Relaxed structures: GaAs/In0.5Al0.5As on In0.375Al0.625As(001)

Each layer is strained to the substrate's lattice, and an alloy is one quasirandom cell.

A superlattice of the two layers (Al12As48Ga24In12), relaxed in r2SCAN:
96
Lattice="8.235 0 0 0 8.235 0 0 0 34.2295" pbc="T T T"
Ga 8.222 4.132 0.647
Ga 4.13 8.219 0.65
Ga 8.222 8.219 0.639
Ga 4.131 4.132 0.679
As 2.052 4.135 2.022
As 2.056 8.216 2.009
As 6.179 8.232 2.039
As 6.184 4.119 2.051
Ga 2.056 2.057 3.38
Ga 6.18 2.057 3.412
Ga 2.056 6.178 3.411
Ga 6.179 6.178 3.417
As 0.008 2.057 4.776
As 4.111 2.058 4.771
As 0.002 6.178 4.788
As 4.116 6.177 4.783
Ga 0.003 0.002 6.155
Ga 4.115 0.002 6.154
Ga 0.003 4.116 6.155
Ga 4.115 4.116 6.154
As 2.057 0.001 7.528
As 6.178 0.002 7.525
As 2.059 4.117 7.531
As 6.177 4.116 7.529
Ga 2.057 2.056 8.902
Ga 6.178 2.056 8.902
Ga 2.057 6.179 8.902
Ga 6.178 6.179 8.903
As 0.001 2.057 10.28
As 4.117 2.051 10.269
As 0.003 6.178 10.284
As 4.116 6.183 10.273
Ga 4.115 4.114 11.627
Ga 0.003 0.003 11.662
Ga 4.116 0.003 11.66
Ga 0.003 4.115 11.657
As 2.06 0.008 13.046
As 6.176 0.003 13.033
As 2.076 4.11 13.018
As 6.159 4.115 13.003
Ga 2.075 2.071 14.429
Ga 6.163 2.071 14.395
Ga 2.074 6.165 14.393
Ga 6.162 6.164 14.385
As 8.232 6.092 15.726
As 4.139 2.057 15.829
As 8.218 2.143 15.759
As 4.121 6.179 15.795
Al 4.134 4.133 17.184
Al 8.216 4.133 17.189
Al 4.135 8.22 17.197
In 8.21 8.221 17.242
As 2.06 4.12 18.506
As 2.178 0.003 18.639
As 6.171 4.21 18.589
As 6.049 8.144 18.722
Al 6.14 6.138 20.129
In 2.104 2.103 20.168
In 6.137 2.099 20.161
In 2.099 6.137 20.168
As 8.119 6.171 21.56
As 0.001 2.057 21.689
As 4.242 6.057 21.683
As 4.122 2.166 21.814
Al 4.153 4.152 23.221
In 8.194 4.154 23.219
In 4.154 8.192 23.215
In 8.192 8.192 23.216
As 2.165 4.234 24.642
As 6.061 4.121 24.76
As 2.057 8.128 24.759
As 6.172 0.001 24.875
In 2.098 2.098 26.174
Al 6.141 2.094 26.178
Al 2.094 6.143 26.167
Al 6.144 6.145 26.172
As 0 6.053 27.476
As 8.127 2.174 27.593
As 4.121 6.172 27.601
As 4.234 2.061 27.718
Al 4.15 4.152 29.037
Al 8.199 4.154 29.023
Al 4.153 8.199 29.033
In 8.196 8.195 28.992
As 2.053 4.124 30.328
As 2.148 8.233 30.41
As 6.178 4.241 30.459
As 6.082 8.117 30.54
In 2.073 2.084 31.959
In 6.163 2.081 31.96
In 2.074 6.156 31.972
Al 6.162 6.158 32.007
As 0.001 2.061 33.538
As 4.205 6.158 33.496
As 8.149 6.172 33.464
As 4.118 2.074 33.569
